Relaxed structures from a DFT study of N at the coincidence interface of Ir(111) with O-terminated α-quartz SiO2(0001)

They can include metastable forms and reference structures, such as a clean host or a free molecule. Learned potentials proposed many of the starting structures, and made any amorphous part.

A periodic cell (Ir77NO48Si20), relaxed in r2SCAN with the first 25 atoms held:
146
Lattice="9.5154 2.3545 0 -6.7967 7.0634 0 0.8996 0.0481 23.8872" pbc="T T T"
Ir -0.681 1.996 0.01
Ir 1.991 2.03 0.013
Ir 4.711 2.02 0.024
Ir 7.373 2.006 0.012
Ir -2.09 4.313 0.049
Ir -0.788 6.667 0.036
Ir 4.712 6.738 0.035
Ir 0.621 4.396 0.058
Si 3.661 5.939 20.969
Si 1.976 1.242 21.064
Si 6.921 3.018 21.11
Si -1.114 5.531 21.125
O 3.867 4.544 21.793
O -5.101 6.904 21.824
O 6.925 4.425 21.892
O 2.847 6.952 21.947
O -1.066 4.178 21.991
O 1.692 2.418 22.22
O -1.355 6.789 22.16
O 6.952 1.861 22.285
Ir 4.201 4.455 23.779
Ir -5.232 6.776 23.821
Ir 6.935 4.45 23.862
Ir -2.529 6.747 23.866
Ir 2.864 6.812 23.873
Ir 3.328 1.269 2.144
Ir 4.678 3.617 2.119
Ir 7.41 3.611 2.12
Ir -4.824 5.975 2.141
Ir 0.616 5.977 2.128
Ir 1.976 8.324 2.119
Ir 0.615 1.238 2.192
Ir -0.745 3.595 2.203
Ir 1.994 3.614 2.183
Ir -2.117 5.939 2.211
Ir 6.03 5.95 2.176
Ir 3.32 5.966 2.161
Ir -0.755 8.311 2.238
Ir 1.945 0.458 4.375
Ir -2.128 2.821 4.367
Ir 0.603 2.818 4.404
Ir 3.312 2.819 4.376
Ir 6.036 2.813 4.404
Ir 8.753 2.823 4.364
Ir -3.491 5.183 4.395
Ir -0.768 5.166 4.39
Ir 1.957 5.178 4.384
Ir 4.663 5.17 4.39
Ir -2.128 7.527 4.426
Ir 0.602 7.521 4.384
Ir 3.31 7.519 4.412
Ir 1.945 2.048 6.629
Ir -0.781 2.051 6.629
Ir 4.657 2.067 6.615
Ir 7.373 2.059 6.603
Ir -2.14 4.399 6.62
Ir 0.589 4.409 6.613
Ir 3.3 4.389 6.611
Ir 6.001 4.415 6.588
Ir -6.216 6.747 6.6
Ir 1.95 6.74 6.645
Ir -3.481 6.763 6.616
Ir -0.762 6.773 6.606
Ir 4.649 6.753 6.649
Ir 0.569 1.264 8.8
Ir -0.804 3.613 8.848
Ir 4.625 3.615 8.832
Ir 7.362 3.635 8.811
Ir -4.88 6.003 8.816
Ir -2.146 6.002 8.835
Ir 0.558 5.993 8.836
Ir 6.013 6.023 8.81
Ir 1.911 8.337 8.813
Ir 3.275 1.272 8.89
Ir 1.909 3.605 8.894
Ir -0.801 8.322 8.852
Ir 3.278 6.04 8.957
Ir 6.049 2.813 10.942
Ir 8.692 2.808 10.92
N 3.289 6.494 10.943
Ir 1.846 0.524 10.968
Ir 0.46 2.824 11.04
Ir 3.306 2.816 11.042
Ir -2.217 2.884 11.023
Ir -0.838 5.178 10.972
Ir 1.855 5.156 11.032
Ir 4.718 5.193 11.048
Ir -3.548 5.279 10.951
Ir 0.547 7.553 11.032
Ir -2.13 7.564 11.052
O 9.899 2.41 12.517
O 6.061 5.249 12.805
O -4.121 5.423 12.794
O -0.098 2.627 12.949
O 3.446 2.867 12.993
O 1.923 5.131 12.973
O 0.742 7.507 12.978
O -2.099 7.63 13.02
Si 0.082 1.197 13.696
Si 1.019 6.152 13.835
Si 5.665 6.534 13.799
Si 4.463 1.941 13.861
O 5.827 2.764 14.193
O -0.337 5.375 14.264
O 1.414 1.296 14.546
O 8.371 3.082 14.629
O 4.364 6.061 14.608
O -2.77 4.71 14.857
O 1.833 6.518 15.183
O 3.855 1.566 15.318
Si 6.933 2.927 15.367
Si -1.346 5.121 15.492
Si 2.364 1.222 15.818
Si 3.256 6.023 15.772
O 6.835 1.649 16.35
O 6.71 4.254 16.286
O -1.008 3.843 16.432
O 3.127 4.528 16.364
O -1.329 6.426 16.443
O -4.544 6.801 16.411
O 1.889 2.277 16.939
O 3.625 7.007 16.983
Si -2.029 2.918 17.29
Si -0.587 7.574 17.314
Si 4.082 8.433 17.543
Si 2.481 3.645 17.557
O 2.796 9.305 17.979
O 6.391 6.139 18.12
O 0.657 6.974 18.167
O 1.262 4.427 18.274
O -1.712 8.158 18.326
O -1.138 2.153 18.379
O 3.631 3.279 18.625
O -4.494 5.919 18.834
Si 9.181 3.329 19.096
Si 1.239 5.808 19.119
Si 4.441 2.122 19.398
Si -3.533 4.743 19.366
O 2.773 5.995 19.61
O 0.974 1.551 19.841
O -2.218 5.447 19.968
O 8.225 2.689 20.223
O 5.632 2.844 20.192
O 0.325 5.735 20.438
O 3.477 1.372 20.467
O 5.175 6.352 20.544

A slab (Ir78NO48Si20), relaxed in r2SCAN with the first 25 atoms held:
147
Lattice="9.5154 2.3545 0 -6.7967 7.0634 0 0 0 35.48" pbc="T T F"
Si 3.661 5.939 15.06
Si 1.976 1.242 15.155
Si 6.921 3.018 15.202
Si -1.114 5.531 15.216
O 3.867 4.544 15.885
O -5.101 6.904 15.916
O 6.925 4.425 15.984
O 2.847 6.952 16.038
O -1.066 4.178 16.082
O 1.692 2.418 16.311
O -1.355 6.789 16.251
O 6.952 1.861 16.377
Ir 4.201 4.455 17.87
Ir -5.232 6.776 17.913
Ir 0.219 2.044 17.989
Ir 2.89 2.078 17.992
Ir 5.61 2.068 18.002
Ir 8.272 2.054 17.991
Ir -3.903 4.432 18.013
Ir -1.19 4.361 18.028
Ir 1.52 4.444 18.036
Ir 6.935 4.45 17.953
Ir -2.529 6.747 17.958
Ir 0.112 6.715 18.015
Ir 2.864 6.812 17.964
N 2.063 5.037 6.047
O -4.292 4.931 6.44
O 1.044 6.115 6.445
O -0.834 1.334 6.511
O 4.479 1.83 6.458
O 2.474 4.433 6.931
O -1.021 2.706 7.251
O -4.881 6.131 7.268
Si 5.045 1.593 7.907
Si 0.572 6.375 7.985
O -0.562 7.516 8.003
Si -0.326 1.462 8.057
Si -4.144 4.907 8.066
O 1.222 1.524 8.411
O 5.753 2.908 8.607
O -2.736 5.142 8.749
O -0.102 5.056 8.669
O 4.478 6.234 8.895
O 1.866 6.691 8.938
O 3.827 1.206 8.973
O 8.354 3.086 9.212
Si 2.34 1.222 9.552
Si -1.386 5.054 9.63
Si 6.835 2.887 9.785
Si 3.133 6.191 9.804
O -4.785 6.836 10.226
O -1.355 3.653 10.424
O 3.013 4.701 10.405
O -0.009 8.563 10.591
O 2.085 2.294 10.739
O -1.355 6.257 10.708
O 6.512 4.05 10.863
O 3.349 7.177 11.064
Si 2.539 3.627 11.511
Si -5.557 6.232 11.519
Si -0.604 7.422 11.535
Si -2.204 2.897 11.564
O 0.032 0.121 12.013
O -3.263 3.876 12.271
O 0.687 6.822 12.299
O 1.294 4.26 12.352
O 3.707 3.214 12.557
O -1.692 8.024 12.565
O -1.18 2.37 12.688
O -4.535 6.064 12.777
Si -0.367 1.098 13.226
Si 1.262 5.635 13.213
Si 4.453 2.119 13.476
Si -3.617 4.912 13.454
O 2.786 5.859 13.705
O 0.972 1.594 13.957
O -2.268 5.534 14.089
O 8.228 2.697 14.317
O 5.628 2.875 14.276
O 0.332 5.608 14.527
O 3.467 1.431 14.569
O 5.111 6.528 14.654
Ir -1.187 1.298 20.098
Ir 4.238 1.305 20.117
Ir 5.588 3.658 20.107
Ir -3.914 6.014 20.118
Ir 1.525 6.014 20.11
Ir 4.231 6.008 20.133
Ir 2.893 8.371 20.096
Ir 1.532 1.28 20.175
Ir -2.566 3.63 20.154
Ir 0.166 3.638 20.182
Ir 2.902 3.655 20.163
Ir -1.207 5.981 20.19
Ir 0.159 8.353 20.214
Ir 0.164 0.497 22.355
Ir -1.201 2.848 22.352
Ir 1.529 2.85 22.383
Ir 6.96 2.848 22.384
Ir 4.241 2.85 22.355
Ir -2.56 5.212 22.375
Ir 0.161 5.202 22.366
Ir 2.89 5.209 22.366
Ir 5.597 5.201 22.375
Ir -3.919 7.552 22.36
Ir -1.191 7.562 22.395
Ir 1.527 7.557 22.358
Ir 4.241 7.553 22.383
Ir 0.166 2.066 24.597
Ir 2.884 2.067 24.604
Ir 5.601 2.068 24.607
Ir 8.32 2.071 24.6
Ir -3.916 4.419 24.602
Ir -1.197 4.418 24.601
Ir 1.524 4.42 24.598
Ir 4.243 4.419 24.601
Ir 6.961 4.42 24.597
Ir -5.274 6.774 24.594
Ir -2.557 6.774 24.602
Ir 0.167 6.776 24.6
Ir 2.884 6.775 24.595
Ir -1.196 1.285 26.803
Ir 1.525 1.282 26.811
Ir 4.243 1.281 26.801
Ir -2.557 3.641 26.805
Ir 0.165 3.636 26.804
Ir 2.882 3.637 26.813
Ir 5.6 3.638 26.807
Ir -3.917 5.99 26.812
Ir -1.192 5.992 26.807
Ir 1.526 5.995 26.795
Ir 4.24 5.991 26.822
Ir 0.166 8.347 26.823
Ir 2.883 8.349 26.8
Ir 0.165 0.5 28.976
Ir -1.194 2.849 28.975
Ir 1.524 2.857 28.983
Ir 4.245 2.85 28.976
Ir 6.96 2.858 28.981
Ir -2.552 5.214 28.978
Ir 0.167 5.204 28.975
Ir 2.879 5.206 28.98
Ir 5.61 5.207 28.98
Ir -3.911 7.562 28.978
Ir -1.195 7.557 28.98
Ir 1.529 7.562 28.978
Ir 4.239 7.56 28.982

A slab (Ir78O48Si20), relaxed in r2SCAN with the first 25 atoms held:
146
Lattice="9.5154 2.3545 0 -6.7967 7.0634 0 0 0 35.48" pbc="T T F"
Si 3.661 5.939 15.06
Si 1.976 1.242 15.155
Si 6.921 3.018 15.202
Si -1.114 5.531 15.216
O 3.867 4.544 15.885
O -5.101 6.904 15.916
O 6.925 4.425 15.984
O 2.847 6.952 16.038
O -1.066 4.178 16.082
O 1.692 2.418 16.311
O -1.355 6.789 16.251
O 6.952 1.861 16.377
Ir 4.201 4.455 17.87
Ir -5.232 6.776 17.913
Ir 0.219 2.044 17.989
Ir 2.89 2.078 17.992
Ir 5.61 2.068 18.002
Ir 8.272 2.054 17.991
Ir -3.903 4.432 18.013
Ir -1.19 4.361 18.028
Ir 1.52 4.444 18.036
Ir 6.935 4.45 17.953
Ir -2.529 6.747 17.958
Ir 0.112 6.715 18.015
Ir 2.864 6.812 17.964
O 4.471 1.86 6.44
O -4.322 4.951 6.424
O -0.856 1.353 6.523
O 1.987 5.134 6.531
O 1.07 6.069 6.469
O -1.053 2.717 7.293
O -4.92 6.138 7.287
Si 5.028 1.624 7.884
O -0.551 7.543 7.948
Si -4.16 4.907 8.043
Si -0.334 1.466 8.063
Si 0.552 6.407 8.075
O 1.214 1.528 8.416
O 5.752 2.913 8.61
O -2.745 5.143 8.723
O -0.116 5.074 8.688
O 4.485 6.223 8.89
O 1.879 6.714 8.941
O 3.83 1.202 8.96
O 8.356 3.067 9.216
Si 2.342 1.22 9.542
Si -1.423 5.046 9.635
Si 6.836 2.874 9.785
Si 3.151 6.188 9.805
O -4.779 6.835 10.222
O -1.381 3.641 10.411
O 2.998 4.702 10.397
O -0.019 8.533 10.565
O 2.096 2.29 10.734
O -1.382 6.251 10.709
O 6.515 4.021 10.881
O 3.36 7.175 11.062
Si 2.54 3.623 11.51
Si -5.549 6.233 11.517
Si -0.616 7.412 11.535
Si -2.21 2.883 11.568
O 0.035 0.115 12.012
O -3.267 3.865 12.272
O 0.679 6.804 12.282
O 1.296 4.252 12.354
O 3.715 3.218 12.55
O -1.691 8.026 12.565
O -1.168 2.371 12.681
O -4.525 6.062 12.771
Si -0.364 1.095 13.225
Si 1.262 5.63 13.212
Si 4.453 2.122 13.477
Si -3.615 4.908 13.454
O 2.786 5.86 13.702
O 0.975 1.591 13.954
O -2.264 5.529 14.083
O 8.225 2.698 14.311
O 5.629 2.877 14.273
O 0.332 5.611 14.524
O 3.466 1.433 14.565
O 5.111 6.528 14.652
Ir -1.188 1.298 20.098
Ir 4.238 1.304 20.117
Ir 5.588 3.658 20.107
Ir -3.914 6.014 20.118
Ir 1.524 6.014 20.11
Ir 4.23 6.008 20.133
Ir 2.892 8.371 20.096
Ir 1.532 1.28 20.175
Ir -2.567 3.63 20.154
Ir 0.165 3.638 20.182
Ir 2.902 3.655 20.164
Ir -1.208 5.981 20.19
Ir 0.158 8.353 20.215
Ir 0.163 0.497 22.354
Ir -1.202 2.848 22.352
Ir 1.528 2.85 22.383
Ir 6.959 2.848 22.384
Ir 4.24 2.85 22.355
Ir -2.562 5.212 22.374
Ir 0.159 5.202 22.366
Ir 2.889 5.209 22.366
Ir 5.596 5.2 22.375
Ir -3.92 7.552 22.36
Ir -1.193 7.562 22.394
Ir 1.526 7.556 22.358
Ir 4.24 7.553 22.383
Ir 0.164 2.066 24.597
Ir 2.883 2.067 24.604
Ir 5.599 2.067 24.607
Ir 8.318 2.071 24.6
Ir -3.918 4.419 24.602
Ir -1.199 4.418 24.601
Ir 1.522 4.419 24.598
Ir 4.241 4.419 24.601
Ir 6.959 4.42 24.597
Ir -5.276 6.773 24.594
Ir -2.559 6.774 24.601
Ir 0.165 6.776 24.6
Ir 2.882 6.775 24.595
Ir -1.198 1.284 26.803
Ir 1.522 1.282 26.811
Ir 4.241 1.28 26.801
Ir -2.559 3.641 26.805
Ir 0.162 3.636 26.804
Ir 2.88 3.637 26.813
Ir 5.598 3.638 26.807
Ir -3.92 5.99 26.812
Ir -1.194 5.992 26.807
Ir 1.524 5.995 26.795
Ir 4.238 5.99 26.821
Ir 0.164 8.346 26.823
Ir 2.881 8.349 26.8
Ir 0.163 0.5 28.976
Ir -1.196 2.849 28.975
Ir 1.522 2.857 28.983
Ir 4.242 2.85 28.975
Ir 6.957 2.857 28.981
Ir -2.554 5.214 28.978
Ir 0.165 5.204 28.975
Ir 2.877 5.206 28.98
Ir 5.608 5.207 28.98
Ir -3.913 7.562 28.978
Ir -1.198 7.557 28.98
Ir 1.527 7.562 28.978
Ir 4.237 7.559 28.982

A slab (Ir78NO48Si20), relaxed in r2SCAN with the first 25 atoms held:
147
Lattice="9.5154 2.3545 0 -6.7967 7.0634 0 0 0 35.48" pbc="T T F"
Si 3.661 5.939 15.06
Si 1.976 1.242 15.155
Si 6.921 3.018 15.202
Si -1.114 5.531 15.216
O 3.867 4.544 15.885
O -5.101 6.904 15.916
O 6.925 4.425 15.984
O 2.847 6.952 16.038
O -1.066 4.178 16.082
O 1.692 2.418 16.311
O -1.355 6.789 16.251
O 6.952 1.861 16.377
Ir 4.201 4.455 17.87
Ir -5.232 6.776 17.913
Ir 0.219 2.044 17.989
Ir 2.89 2.078 17.992
Ir 5.61 2.068 18.002
Ir 8.272 2.054 17.991
Ir -3.903 4.432 18.013
Ir -1.19 4.361 18.028
Ir 1.52 4.444 18.036
Ir 6.935 4.45 17.953
Ir -2.529 6.747 17.958
Ir 0.112 6.715 18.015
Ir 2.864 6.812 17.964
N -2.971 3.667 6.015
O -4.073 4.647 6.43
O -0.381 0.64 6.487
O 1.133 6.293 6.457
O 3.913 2.571 6.551
O -2.41 3.193 6.896
O 0.58 7.573 7.18
O 3.509 3.837 7.4
Si 0.208 0.334 7.916
Si -4.421 5.008 7.983
O -5.655 6.041 8.016
Si 0.788 6.198 8.047
Si 4.433 2.68 8.094
O 5.96 2.967 8.43
O 1.21 1.5 8.505
O -0.49 5.383 8.522
O -3.076 5.518 8.761
O 4.59 6.051 8.825
O 8.536 2.6 9.073
O 1.926 6.112 9.144
O 3.764 1.73 9.207
Si 7.038 2.681 9.621
Si -1.717 5.205 9.565
Si 2.237 1.437 9.723
Si 3.369 6.027 9.868
O -1.671 3.708 10.167
O -0.162 8.313 10.254
O -4.604 7.083 10.494
O 3.42 4.626 10.663
O 1.854 2.537 10.837
O 6.792 3.788 10.79
O -1.497 6.18 10.84
O 3.487 7.234 10.919
Si -2.153 2.811 11.415
Si -0.724 7.442 11.481
Si -5.459 6.234 11.559
Si 2.51 3.738 11.663
O -6.734 7.069 12.087
O -3.239 3.632 12.303
O 1.253 4.55 12.277
O -0.963 2.419 12.441
O 0.572 7.048 12.377
O -1.801 8.202 12.411
O 3.483 3.238 12.844
O -4.47 5.91 12.796
Si -0.32 1.135 13.162
Si 1.229 5.851 13.23
Si -3.558 4.748 13.44
Si 4.399 2.119 13.537
O 2.776 6.01 13.698
O 1.014 1.611 13.93
O -2.214 5.431 14.04
O 5.615 2.827 14.305
O 8.205 2.836 14.258
O 3.499 1.322 14.626
O 0.347 5.698 14.567
O 5.151 6.441 14.674
Ir -1.188 1.298 20.098
Ir 4.238 1.305 20.116
Ir 5.588 3.658 20.107
Ir -3.915 6.014 20.117
Ir 1.524 6.014 20.111
Ir 4.23 6.008 20.134
Ir 2.893 8.371 20.096
Ir 1.532 1.28 20.175
Ir -2.567 3.63 20.155
Ir 0.166 3.638 20.182
Ir 2.902 3.655 20.163
Ir -1.208 5.981 20.189
Ir 0.158 8.353 20.214
Ir 0.164 0.497 22.355
Ir -1.202 2.848 22.352
Ir 1.528 2.85 22.382
Ir 6.959 2.848 22.384
Ir 4.24 2.85 22.355
Ir -2.561 5.212 22.375
Ir 0.16 5.202 22.366
Ir 2.889 5.209 22.365
Ir 5.596 5.2 22.375
Ir -3.919 7.552 22.36
Ir -1.192 7.562 22.394
Ir 1.526 7.557 22.358
Ir 4.24 7.553 22.383
Ir 0.165 2.066 24.597
Ir 2.883 2.067 24.604
Ir 5.6 2.068 24.607
Ir 8.319 2.071 24.599
Ir -3.918 4.419 24.602
Ir -1.198 4.418 24.601
Ir 1.522 4.42 24.598
Ir 4.241 4.419 24.601
Ir 6.96 4.42 24.597
Ir -5.275 6.774 24.594
Ir -2.559 6.774 24.601
Ir 0.165 6.776 24.6
Ir 2.882 6.775 24.595
Ir -1.197 1.284 26.803
Ir 1.523 1.282 26.811
Ir 4.242 1.281 26.801
Ir -2.558 3.641 26.805
Ir 0.163 3.636 26.804
Ir 2.881 3.637 26.813
Ir 5.599 3.638 26.806
Ir -3.919 5.99 26.811
Ir -1.193 5.992 26.807
Ir 1.524 5.995 26.795
Ir 4.239 5.99 26.821
Ir 0.165 8.346 26.823
Ir 2.881 8.349 26.8
Ir 0.163 0.5 28.976
Ir -1.196 2.849 28.975
Ir 1.523 2.857 28.983
Ir 4.243 2.85 28.975
Ir 6.958 2.858 28.981
Ir -2.554 5.214 28.978
Ir 0.165 5.204 28.975
Ir 2.877 5.206 28.98
Ir 5.608 5.207 28.98
Ir -3.913 7.562 28.978
Ir -1.197 7.557 28.979
Ir 1.528 7.562 28.977
Ir 4.238 7.56 28.982

A slab (Ir78O48Si20), relaxed in r2SCAN with the first 25 atoms held:
146
Lattice="9.5154 2.3545 0 -6.7967 7.0634 0 0 0 35.48" pbc="T T F"
Si 3.661 5.939 15.06
Si 1.976 1.242 15.155
Si 6.921 3.018 15.202
Si -1.114 5.531 15.216
O 3.867 4.544 15.885
O -5.101 6.904 15.916
O 6.925 4.425 15.984
O 2.847 6.952 16.038
O -1.066 4.178 16.082
O 1.692 2.418 16.311
O -1.355 6.789 16.251
O 6.952 1.861 16.377
Ir 4.201 4.455 17.87
Ir -5.232 6.776 17.913
Ir 0.219 2.044 17.989
Ir 2.89 2.078 17.992
Ir 5.61 2.068 18.002
Ir 8.272 2.054 17.991
Ir -3.903 4.432 18.013
Ir -1.19 4.361 18.028
Ir 1.52 4.444 18.036
Ir 6.935 4.45 17.953
Ir -2.529 6.747 17.958
Ir 0.112 6.715 18.015
Ir 2.864 6.812 17.964
O 1.203 6.271 6.445
O -0.374 0.711 6.465
O -3.151 3.638 6.515
O -4.081 4.559 6.455
O 3.851 2.636 6.584
O 0.618 7.561 7.153
O 3.456 3.872 7.498
Si 0.195 0.382 7.888
O -5.64 6.082 7.942
Si 0.809 6.188 8.019
Si 4.41 2.697 8.113
Si -4.437 5.05 8.068
O 5.945 2.968 8.431
O 1.204 1.518 8.519
O -0.473 5.377 8.494
O -3.049 5.543 8.722
O 4.582 6.093 8.871
O 8.533 2.598 9.049
O 3.764 1.708 9.213
O 1.919 6.119 9.152
Si -1.689 5.21 9.542
Si 7.037 2.688 9.607
Si 2.238 1.423 9.73
Si 3.341 6.023 9.9
O -1.676 3.717 10.148
O -0.15 8.325 10.257
O -4.625 7.044 10.462
O 3.409 4.61 10.662
O 6.8 3.8 10.774
O -1.488 6.19 10.813
O 1.867 2.5 10.87
O 3.457 7.226 10.954
Si -2.151 2.822 11.403
Si -0.719 7.447 11.474
Si -5.471 6.233 11.567
Si 2.509 3.723 11.677
O 0.062 0.024 12.082
O -3.239 3.648 12.285
O 1.252 4.542 12.278
O -0.963 2.434 12.433
O 0.571 7.039 12.37
O -1.803 8.197 12.403
O -4.469 5.92 12.794
O 3.493 3.242 12.854
Si -0.321 1.151 13.162
Si 1.229 5.846 13.23
Si -3.557 4.753 13.436
Si 4.402 2.111 13.538
O 2.775 6.007 13.697
O 1.014 1.621 13.93
O -2.213 5.431 14.035
O 5.619 2.817 14.303
O 8.202 2.847 14.251
O 3.498 1.313 14.62
O 0.345 5.697 14.564
O 5.15 6.439 14.662
Ir -1.187 1.298 20.098
Ir 4.238 1.305 20.116
Ir 5.588 3.658 20.107
Ir -3.914 6.014 20.117
Ir 1.524 6.014 20.111
Ir 4.231 6.008 20.134
Ir 2.893 8.371 20.096
Ir 1.532 1.28 20.175
Ir -2.566 3.63 20.155
Ir 0.166 3.638 20.182
Ir 2.902 3.655 20.163
Ir -1.207 5.981 20.189
Ir 0.159 8.353 20.215
Ir 0.164 0.497 22.355
Ir -1.202 2.848 22.352
Ir 1.529 2.85 22.382
Ir 6.96 2.848 22.383
Ir 4.241 2.85 22.355
Ir -2.561 5.212 22.375
Ir 0.16 5.202 22.366
Ir 2.89 5.209 22.365
Ir 5.597 5.2 22.375
Ir -3.919 7.552 22.36
Ir -1.192 7.562 22.394
Ir 1.527 7.557 22.358
Ir 4.241 7.553 22.383
Ir 0.166 2.066 24.597
Ir 2.884 2.067 24.604
Ir 5.601 2.068 24.607
Ir 8.32 2.071 24.599
Ir -3.917 4.419 24.602
Ir -1.197 4.418 24.601
Ir 1.523 4.42 24.598
Ir 4.242 4.419 24.601
Ir 6.961 4.42 24.597
Ir -5.274 6.774 24.594
Ir -2.558 6.774 24.601
Ir 0.166 6.776 24.6
Ir 2.883 6.775 24.595
Ir -1.196 1.284 26.803
Ir 1.524 1.282 26.811
Ir 4.243 1.28 26.801
Ir -2.557 3.641 26.805
Ir 0.164 3.636 26.804
Ir 2.882 3.637 26.813
Ir 5.6 3.638 26.806
Ir -3.918 5.99 26.811
Ir -1.192 5.992 26.807
Ir 1.525 5.995 26.795
Ir 4.24 5.99 26.821
Ir 0.166 8.346 26.823
Ir 2.882 8.349 26.8
Ir 0.165 0.5 28.976
Ir -1.194 2.849 28.975
Ir 1.524 2.857 28.982
Ir 4.244 2.85 28.975
Ir 6.959 2.857 28.981
Ir -2.553 5.214 28.978
Ir 0.167 5.204 28.975
Ir 2.879 5.206 28.98
Ir 5.609 5.207 28.98
Ir -3.912 7.562 28.978
Ir -1.196 7.557 28.979
Ir 1.529 7.562 28.977
Ir 4.239 7.559 28.982

A slab (Ir78NO48Si20), relaxed in r2SCAN with the first 25 atoms held:
147
Lattice="9.5154 2.3545 0 -6.7967 7.0634 0 0 0 35.48" pbc="T T F"
Si 3.661 5.939 15.06
Si 1.976 1.242 15.155
Si 6.921 3.018 15.202
Si -1.114 5.531 15.216
O 3.867 4.544 15.885
O -5.101 6.904 15.916
O 6.925 4.425 15.984
O 2.847 6.952 16.038
O -1.066 4.178 16.082
O 1.692 2.418 16.311
O -1.355 6.789 16.251
O 6.952 1.861 16.377
Ir 4.201 4.455 17.87
Ir -5.232 6.776 17.913
Ir 0.219 2.044 17.989
Ir 2.89 2.078 17.992
Ir 5.61 2.068 18.002
Ir 8.272 2.054 17.991
Ir -3.903 4.432 18.013
Ir -1.19 4.361 18.028
Ir 1.52 4.444 18.036
Ir 6.935 4.45 17.953
Ir -2.529 6.747 17.958
Ir 0.112 6.715 18.015
Ir 2.864 6.812 17.964
O -1.04 1.631 6.501
O 3.726 2.92 6.504
O -4.23 4.869 6.529
O 0.674 6.342 6.512
O -1.4 2.829 7.516
O -4.851 6.018 7.462
O 0.119 7.46 7.528
O 3.142 3.935 7.61
Si -0.588 1.525 8.052
Si 4.141 2.728 8.057
Si -3.879 4.885 8.11
Si 0.959 6.187 8.097
O 0.941 1.608 8.492
O 5.607 3.062 8.582
O -2.445 5.328 8.649
O 2.392 6.429 8.744
O 3.526 1.544 8.962
O 0.174 5.12 9.012
O 8.185 2.906 9.092
O 4.986 6.163 9.127
Si 2.059 1.341 9.617
Si 6.705 2.78 9.727
Si -1.277 5.02 9.714
Si 3.524 6.047 9.822
O -4.83 6.917 10.248
O -1.459 3.532 10.31
O -0.258 8.358 10.316
O 3.298 4.569 10.439
O 1.866 2.394 10.828
O 6.533 3.849 10.935
O -1.367 6.073 10.938
O 3.445 7.109 11.034
Si -2.212 2.787 11.532
Si -5.53 6.187 11.523
Si -0.685 7.406 11.544
Si 2.509 3.68 11.555
O -6.775 7.068 12.049
O 1.28 4.502 12.218
O -3.25 3.76 12.28
O 0.668 7.042 12.355
O -1.778 8.107 12.488
O -1.099 2.332 12.6
O 3.566 3.221 12.683
O -4.463 6.012 12.728
Si -0.342 1.059 13.214
Si 1.255 5.795 13.2
Si -3.583 4.847 13.437
Si 4.417 2.133 13.512
O 2.785 5.936 13.695
O 1.009 1.57 13.916
O -2.245 5.496 14.061
O 8.233 2.718 14.318
O 5.637 2.868 14.254
O 0.324 5.649 14.501
O 3.489 1.396 14.612
O 5.12 6.504 14.639
Ir -1.187 1.298 20.097
Ir 4.238 1.308 20.117
Ir 5.587 3.657 20.108
Ir -3.914 6.015 20.116
Ir 1.524 6.015 20.11
Ir 4.232 6.007 20.135
Ir 2.893 8.372 20.094
Ir 1.533 1.282 20.177
Ir -2.565 3.63 20.155
Ir 0.166 3.638 20.182
Ir 2.903 3.656 20.165
Ir -1.208 5.981 20.189
Ir 0.157 8.354 20.215
Ir 0.164 0.497 22.352
Ir -1.202 2.848 22.351
Ir 6.963 2.849 22.383
Ir 1.529 2.85 22.383
Ir 4.24 2.851 22.36
Ir -2.561 5.213 22.374
Ir 0.16 5.203 22.365
Ir 2.888 5.214 22.365
Ir 5.597 5.201 22.376
Ir -3.922 7.549 22.361
Ir -1.192 7.562 22.394
Ir 1.527 7.557 22.355
Ir 4.24 7.554 22.379
Ir 0.164 2.068 24.595
Ir 2.884 2.071 24.609
Ir 5.599 2.067 24.611
Ir 8.314 2.075 24.595
Ir -3.915 4.419 24.599
Ir -1.197 4.418 24.605
Ir 1.521 4.417 24.597
Ir 4.244 4.419 24.606
Ir 6.959 4.424 24.597
Ir -5.268 6.778 24.588
Ir -2.554 6.775 24.602
Ir 0.165 6.775 24.597
Ir 2.883 6.768 24.59
Ir -1.194 1.272 26.808
Ir 1.517 1.265 26.821
Ir 4.248 1.278 26.792
Ir -2.56 3.647 26.801
Ir 0.161 3.63 26.8
Ir 2.878 3.635 26.802
Ir 5.6 3.645 26.796
Ir -3.931 5.995 26.814
Ir -1.184 5.992 26.803
Ir 1.535 6.006 26.799
Ir 4.229 6.007 26.83
Ir 0.186 8.349 26.831
Ir 2.883 8.348 26.75
Ir -1.2 2.852 28.978
Ir 1.515 2.858 28.985
Ir 4.242 2.852 28.97
Ir 6.908 2.887 28.97
Ir 2.88 5.147 28.969
Ir -2.55 5.218 28.979
Ir 0.169 5.201 28.978
Ir 5.613 5.216 28.984
Ir 1.47 7.523 29.05
Ir -3.863 7.593 28.967
Ir -1.192 7.551 28.984
Ir 0.156 0.567 29.05
Ir 4.305 7.538 29.053
N 2.883 8.348 30.097
